Relaxed structures from a DFT study of these cases:
- an O vacancy near the interface of amorphous HfO2 on amorphous InGaZnO4
- an O vacancy with added F near the interface of amorphous HfO2 on amorphous InGaZnO4

They can include metastable forms and reference structures, such as a clean host or a free molecule. Learned potentials proposed many of the starting structures, and made any amorphous part.

A periodic cell (FGa20Hf40In20O160Zn20, charge -1), relaxed in HSE06:
261
Lattice="11 0 0 0 11 0 0 0 26.3517" pbc="T T T"
O 7.907 1.038 0.077
O 6.067 8.422 0.118
In 1.732 9.323 0.262
O 5.179 0.114 0.52
O 4.382 5.747 0.468
Ga 0.883 4.354 0.726
O 3.439 8.292 0.72
In 9.543 2.184 0.871
O 10.412 5.632 0.938
Zn 5.239 2.049 1.021
O 0.19 7.995 1.136
O 7.663 9.78 1.549
Zn 6.975 7.476 1.586
O 7.196 5.413 1.673
In 4.851 9.575 1.838
In 1.889 1.052 1.918
In 9.71 9.566 1.866
O 0.749 10.31 1.869
O 0.786 2.866 2.007
O 1.853 5.387 1.994
Zn 7.282 0.607 2.058
O 3.652 2.159 2.223
Ga 8.998 5.519 2.247
In 3.627 6.626 2.229
O 8.778 7.449 2.324
O 6.615 2.427 2.396
Ga 0.631 6.77 2.463
O 9.242 3.68 2.639
O 9.263 0.904 2.656
O 5.364 7.754 2.789
O 3.208 10.446 2.845
Zn 2.939 3.787 2.903
Zn 6.179 4.232 2.881
O 1.958 7.832 3.138
O 5.86 10.855 3.402
O 4.499 4.896 3.474
Ga 1.627 9.627 3.574
Zn 4.24 0.936 3.716
O 10.462 5.938 3.661
Zn 8.148 2.468 3.836
In 0.104 3.862 3.795
O 10.287 9.313 3.929
O 1.22 0.624 4.104
O 7.658 6.001 4.537
In 9.11 7.615 4.517
In 10.189 0.392 4.583
O 1.989 4.029 4.596
In 5.796 7.198 4.75
Ga 6.846 10.387 4.848
O 3.685 6.857 4.939
O 6.785 3.28 5.048
O 7.283 8.657 4.998
O 8.175 0.676 5.238
O 10.205 2.652 5.191
O 3.74 1.708 5.404
O 2.05 9.444 5.432
In 3.631 4.857 5.541
Ga 7.252 4.827 5.893
In 2.014 0.632 6.086
Zn 5.433 2.17 6.058
Ga 2.996 8.034 6.12
O 5.97 0.096 6.322
O 5.632 5.631 6.305
O 9.909 7.512 6.461
O 10.954 10.751 6.483
O 4.739 8.493 6.716
Zn 0.381 8.8 6.752
Ga 10.626 3.055 6.938
Ga 7.724 0.984 7.086
O 0.058 4.768 7.425
O 8.319 4.906 7.397
O 1.812 7.426 7.363
Ga 4.865 10.164 7.466
O 0.993 1.931 7.588
O 3.285 4.52 7.554
Ga 9.752 6.1 7.578
O 6.458 2.254 7.701
Zn 5.535 6.983 7.724
O 3.123 10.723 7.697
O 9.181 2.177 7.758
Zn 1.732 5.614 8.081
O 8.436 10.595 8.06
In 10.379 0.379 8.406
O 7.161 7.303 8.688
O 0.585 9.53 8.818
In 7.782 3.468 8.916
O 5.732 10.43 9.031
Zn 2.002 2.281 9.163
Ga 4.184 4.553 9.246
O 4.476 6.457 9.243
O 10.221 6.672 9.32
In 7.528 9.213 9.266
Ga 2.356 10.016 9.252
Zn 5.475 1.406 9.457
O 3.91 2.711 9.559
O 6.081 4.504 9.981
Ga 10.873 8.334 10.05
O 3.605 8.928 10.025
O 2.375 5.404 10.096
O 2.121 0.492 10.261
O 7.159 1.969 10.267
O 10.097 0.898 10.354
In 6.291 6.619 10.544
Ga 3.124 7.148 10.528
O 8.969 3.976 10.608
O 9.249 9.023 10.576
Ga 9.573 5.704 10.772
O 1.325 2.787 10.932
O 1.363 7.896 11.044
O 6.443 8.775 11.068
Ga 4.891 9.854 11.124
O 4.978 0.685 11.284
In 8.352 0.718 11.351
Zn 0.63 0.598 11.548
In 3.342 1.877 11.581
Ga 1.655 4.439 11.627
O 8.137 6.464 11.596
Zn 6.791 3.394 11.677
O 4.504 6.752 11.845
O 10.952 5.246 11.891
O 3.415 3.942 12.198
In 9.855 3.27 12.494
In 8.554 8.46 12.516
O 0.252 9.918 12.526
O 4.254 9.458 12.822
O 7.93 2.202 12.853
Ga 4.411 5.268 12.88
Ga 1.037 8.309 12.942
O 7.954 10.503 12.923
O 10.694 1.515 13.121
O 6.16 4.578 13.113
O 2.54 1.019 13.281
O 1.979 6.689 13.404
O 10.35 7.507 13.365
O 1.008 3.886 13.581
Zn 5.543 8.34 13.569
Zn 7.714 5.822 13.778
O 7.23 7.649 13.847
O 9.282 4.625 13.993
Zn 10.296 10.675 13.957
Hf 0.167 5.747 14.123
Zn 3.259 10.374 14.164
Hf 7.344 0.923 14.533
Hf 1.315 2.076 14.462
O 4.238 5.511 14.713
O 1.865 8.866 14.71
O 5.571 2.167 14.789
Hf 5.626 4.136 15.281
Hf 2.979 7.162 15.259
O 8.901 10.825 15.297
O 4.727 8.221 15.366
O 0.601 0.282 15.482
O 8.264 2.298 15.713
O 1.565 5.74 15.729
O 6.055 10.822 15.692
O 2.697 2.569 15.847
O 10.869 2.713 15.833
O 7.203 5.182 15.86
O 10.113 5.948 15.911
O 3.3 10.827 16.059
Hf 9.19 4.149 16.198
Hf 9.878 1.07 16.539
Hf 4.547 1.363 16.465
Hf 1.372 9.73 16.724
Hf 5.893 9.042 16.809
O 7.605 8.084 16.895
O 5.014 3.571 16.998
O 2.472 7.862 17.122
O 10.864 8.22 17.118
Hf 0.532 6.301 17.412
Hf 1.747 3.255 17.538
O 10.857 4.225 17.602
O 10.54 10.576 17.763
O 5.21 7.372 17.91
O 5.843 1.319 18.001
O 8.444 4.6 17.976
Hf 6.99 6.142 17.983
Hf 9.137 8.767 18.128
O 9.346 1.936 18.28
O 3.415 2.193 18.336
O 1.978 5.107 18.363
O 2.304 10.203 18.382
O 8.024 10.4 18.498
O 5.169 9.834 18.575
O 0.988 1.908 18.735
Hf 3.65 8.432 19.044
Hf 5.284 3.045 19.067
O 6.053 4.924 19.131
O 8.251 7.178 19.182
Hf 9.858 3.712 19.342
O 10.633 6.067 19.348
Hf 9.806 0.377 19.633
Hf 2.607 0.775 19.705
O 1.769 7.732 19.726
Hf 6.405 0.196 19.752
O 10.103 9.09 19.923
O 6.971 2.3 20.047
F 3.532 5.307 20.054
O 4.608 1.206 20.377
Hf 1.491 5.754 20.358
O 8.661 4.668 20.642
O 3.05 9.886 20.642
O 0.66 0.171 20.683
O 9.845 2.111 20.74
O 0.49 4.023 20.719
O 4.362 7.652 20.768
O 8.223 0.085 20.878
Hf 9.293 6.591 20.958
Hf 0.888 9.096 21.038
O 5.028 3.681 21.078
O 2.404 2.129 21.33
O 6.052 9.948 21.497
Hf 7.175 3.571 21.612
O 0.187 7.057 21.728
Hf 0.491 2.216 21.831
Hf 4.545 5.732 21.795
O 7.978 7.849 21.837
O 6.524 5.426 22.186
O 2.455 5.915 22.152
Hf 4.226 9.22 22.278
Hf 4.189 2.243 22.369
Hf 7.972 9.777 22.378
O 2.116 8.697 22.645
O 10.127 9.559 22.599
O 4.065 0.212 22.886
O 9.01 5.784 22.931
O 6.165 2.317 22.962
O 8.547 3.071 23.147
O 5.051 7.418 23.188
O 4.091 4.273 23.264
O 0.691 0.809 23.468
O 0.354 3.347 23.514
Hf 1.491 7.003 23.515
Hf 7.274 6.777 23.573
O 8.571 0.185 23.99
O 7.314 8.789 24.117
O 3.283 2.091 24.347
Hf 9.683 4.386 24.275
Hf 10.446 10.432 24.369
Hf 7.394 1.954 24.54
O 6.15 0.288 24.628
O 0.07 6.021 24.637
O 3.952 9.281 24.583
O 2.927 6.377 24.768
Hf 4.147 0.234 24.929
O 5.891 5.835 24.881
O 0.618 8.645 24.928
Hf 1.219 2.078 25.012
Hf 4.016 4.367 25.238
O 8.448 6.357 25.337
Hf 4.571 7.426 25.353
O 8.299 3.543 25.611
O 5.572 3.116 25.789
Hf 7.302 10.018 25.81
O 10.806 0.845 25.92
O 10.766 3.381 25.93
Hf 10.132 7.267 25.889
O 9.322 9.274 25.904
O 2.279 3.691 26.04
O 2.381 0.379 26.159
Zn 6.915 4.815 26.2

A periodic cell (Ga20Hf40In20O160Zn20), relaxed in r2SCAN:
260
Lattice="11 0 0 0 11 0 0 0 26.3517" pbc="T T T"
O 7.925 0.998 0.041
O 6.109 8.359 0.074
In 1.76 9.285 0.247
O 4.431 5.689 0.443
O 5.209 0.067 0.471
Ga 0.906 4.324 0.727
O 3.484 8.246 0.679
In 9.556 2.146 0.89
O 10.399 5.575 0.883
Zn 5.266 2.005 1.011
O 0.237 7.946 1.118
O 7.648 9.752 1.517
Zn 7.016 7.489 1.593
O 7.214 5.408 1.692
In 4.872 9.557 1.83
O 0.777 10.282 1.845
In 1.912 1.03 1.918
In 9.724 9.564 1.852
Zn 7.299 0.578 2.047
O 0.8 2.842 2.003
O 1.876 5.369 1.979
O 3.691 2.141 2.203
Ga 9.025 5.498 2.24
In 3.674 6.588 2.22
O 6.673 2.413 2.344
O 8.825 7.447 2.294
Ga 0.682 6.763 2.477
O 9.294 0.822 2.62
O 9.256 3.645 2.649
O 5.401 7.742 2.778
O 3.227 10.432 2.839
Zn 2.971 3.756 2.91
Zn 6.214 4.2 2.913
O 2.01 7.825 3.132
O 5.873 10.86 3.386
O 4.523 4.879 3.461
O 10.485 5.925 3.64
Ga 1.629 9.612 3.581
Zn 4.251 0.92 3.724
In 0.128 3.842 3.801
Zn 8.154 2.453 3.854
O 10.364 9.297 3.919
O 1.242 0.631 4.086
O 7.689 6.014 4.533
In 9.154 7.615 4.513
In 10.207 0.389 4.583
O 2.017 4.021 4.591
In 5.824 7.224 4.764
Ga 6.861 10.409 4.843
O 3.709 6.852 4.938
O 6.766 3.312 5.001
O 7.33 8.685 4.978
O 8.179 0.726 5.208
O 10.213 2.642 5.201
O 3.744 1.741 5.381
O 2.082 9.454 5.437
In 3.669 4.841 5.551
Ga 7.275 4.835 5.887
In 2.026 0.648 6.091
Zn 5.421 2.203 6.059
Ga 3.025 8.035 6.123
O 5.978 0.13 6.308
O 5.655 5.636 6.319
O 9.942 7.539 6.465
O 10.974 10.759 6.477
O 4.777 8.515 6.703
Zn 0.416 8.816 6.769
Ga 10.634 3.077 6.948
Ga 7.724 1.023 7.08
O 0.078 4.793 7.418
O 8.339 4.928 7.392
O 1.842 7.445 7.383
Ga 4.883 10.19 7.468
O 1.002 1.949 7.607
O 3.289 4.506 7.567
Ga 9.769 6.126 7.583
O 6.456 2.306 7.682
Zn 5.568 7.002 7.723
O 3.142 10.758 7.713
O 9.181 2.203 7.761
O 8.448 10.612 8.017
Zn 1.747 5.628 8.079
In 10.39 0.401 8.406
O 7.188 7.325 8.692
O 0.61 9.561 8.817
In 7.784 3.507 8.922
O 5.747 10.486 9.033
Zn 2.003 2.316 9.183
O 4.474 6.495 9.222
Ga 4.194 4.579 9.252
O 10.244 6.702 9.322
In 7.535 9.256 9.264
Ga 2.38 10.055 9.277
Zn 5.45 1.429 9.478
O 3.911 2.734 9.6
O 6.077 4.539 10.001
Ga 10.886 8.368 10.049
O 2.376 5.433 10.086
O 3.63 8.97 10.062
O 2.125 0.525 10.297
O 7.136 2.01 10.265
O 10.094 0.939 10.353
Ga 3.124 7.182 10.519
O 8.985 4.011 10.61
In 6.283 6.665 10.554
O 9.264 9.066 10.575
Ga 9.588 5.741 10.778
O 1.308 2.822 10.948
O 1.371 7.941 11.059
O 6.459 8.813 11.082
Ga 4.902 9.874 11.194
O 4.983 0.713 11.337
In 8.34 0.756 11.35
Zn 0.617 0.636 11.557
In 3.33 1.911 11.635
Ga 1.651 4.484 11.615
O 8.142 6.494 11.612
Zn 6.749 3.418 11.681
O 4.492 6.79 11.835
O 10.969 5.303 11.912
O 3.388 3.991 12.238
In 9.848 3.315 12.508
In 8.562 8.5 12.518
O 0.232 9.964 12.558
O 7.889 2.247 12.871
Ga 4.399 5.325 12.894
O 4.278 9.499 12.911
O 7.912 10.538 12.922
Ga 1.039 8.36 12.957
O 10.663 1.53 13.105
O 6.138 4.594 13.136
O 2.498 1.088 13.354
O 2.009 6.749 13.425
O 10.364 7.544 13.396
O 0.973 3.92 13.63
Zn 7.675 5.858 13.687
Zn 5.6 8.473 13.734
O 7.249 7.687 13.875
Zn 10.198 10.725 13.938
O 9.248 4.718 13.982
Hf 0.214 5.8 14.15
Zn 3.241 10.45 14.199
Hf 7.233 0.971 14.515
Hf 1.234 2.122 14.534
O 4.264 5.58 14.735
O 1.871 8.929 14.738
O 5.443 2.186 14.802
Hf 5.58 4.148 15.314
Hf 3.049 7.257 15.262
O 8.784 10.843 15.281
O 0.485 0.333 15.534
O 4.774 8.312 15.501
O 10.584 2.732 15.679
O 5.978 10.861 15.735
O 8.069 2.324 15.76
O 1.667 5.804 15.764
O 7.165 5.173 15.9
O 2.562 2.638 15.954
O 10.203 5.953 15.956
Hf 9.158 4.208 16.106
O 3.188 10.897 16.103
Hf 9.717 1.111 16.514
Hf 4.537 1.337 16.526
Hf 1.323 9.8 16.709
O 7.672 7.921 16.834
O 4.903 3.608 17.05
Hf 6.054 9.117 16.973
O 10.882 8.234 17.101
O 2.486 7.874 17.159
Hf 0.671 6.381 17.426
O 0.102 4.209 17.571
Hf 1.961 3.328 17.741
O 10.349 10.585 17.768
O 8.535 4.598 17.946
O 5.908 1.374 18.039
Hf 7.019 6.131 17.966
O 5.303 7.449 17.987
Hf 9.11 8.73 18.083
O 9.307 1.916 18.325
O 7.612 10.11 18.29
O 3.463 2.042 18.374
O 2.132 10.225 18.433
O 2.258 5.193 18.604
O 4.972 9.938 18.58
O 0.988 1.999 18.87
Hf 3.608 8.418 19.001
Hf 5.297 3.105 19.119
Hf 9.99 3.686 19.238
O 6.009 4.994 19.198
O 8.276 7.152 19.183
O 10.669 6.04 19.297
Hf 6.352 0.185 19.721
Hf 9.904 0.39 19.667
O 1.698 7.741 19.702
Hf 2.625 0.729 19.774
O 10.077 9.091 19.896
O 6.906 2.382 20.191
O 4.633 1.206 20.444
Hf 1.448 5.775 20.395
O 8.746 4.654 20.5
O 4.283 7.443 20.65
O 3.074 9.828 20.64
O 8.22 0.003 20.723
O 0.647 0.149 20.723
O 0.51 4.031 20.748
O 9.786 2.148 20.788
O 4.304 3.826 20.787
Hf 9.314 6.542 20.905
Hf 0.851 9.073 21.048
O 2.365 2.002 21.42
O 6.056 9.864 21.462
Hf 7.597 3.488 21.7
Hf 4.63 5.669 21.706
O 0.179 7.011 21.742
O 8.007 7.762 21.827
Hf 0.472 2.245 21.886
O 6.556 5.207 22.132
O 2.538 5.866 22.067
Hf 4.201 2.287 22.328
Hf 4.239 9.19 22.279
Hf 7.989 9.714 22.331
O 2.135 8.639 22.624
O 10.147 9.521 22.554
O 8.974 5.558 22.848
O 4.073 0.176 22.853
O 6.218 2.412 22.895
O 5.121 7.341 23.112
O 4.186 4.254 23.244
O 8.754 2.859 23.259
O 0.665 0.795 23.468
O 0.454 3.379 23.547
Hf 7.286 6.683 23.53
Hf 1.546 6.942 23.499
O 8.555 0.084 23.956
O 7.326 8.718 24.066
O 3.319 2.081 24.314
Hf 9.726 4.371 24.357
Hf 10.438 10.4 24.36
O 4.009 9.226 24.522
O 6.157 0.272 24.569
Hf 7.361 1.95 24.572
O 0.1 5.994 24.609
O 2.973 6.314 24.73
Hf 4.16 0.205 24.887
O 5.931 5.776 24.857
O 0.639 8.597 24.892
Hf 1.245 2.027 25.021
Hf 4.045 4.303 25.216
O 8.506 6.311 25.243
Hf 4.622 7.374 25.329
O 8.282 3.554 25.631
O 5.611 3.036 25.747
Hf 7.308 9.976 25.762
O 10.82 0.778 25.919
O 10.786 3.312 25.939
Hf 10.163 7.247 25.876
O 9.329 9.23 25.892
O 2.302 3.655 26.034
O 2.41 0.353 26.12
Zn 6.899 4.801 26.242
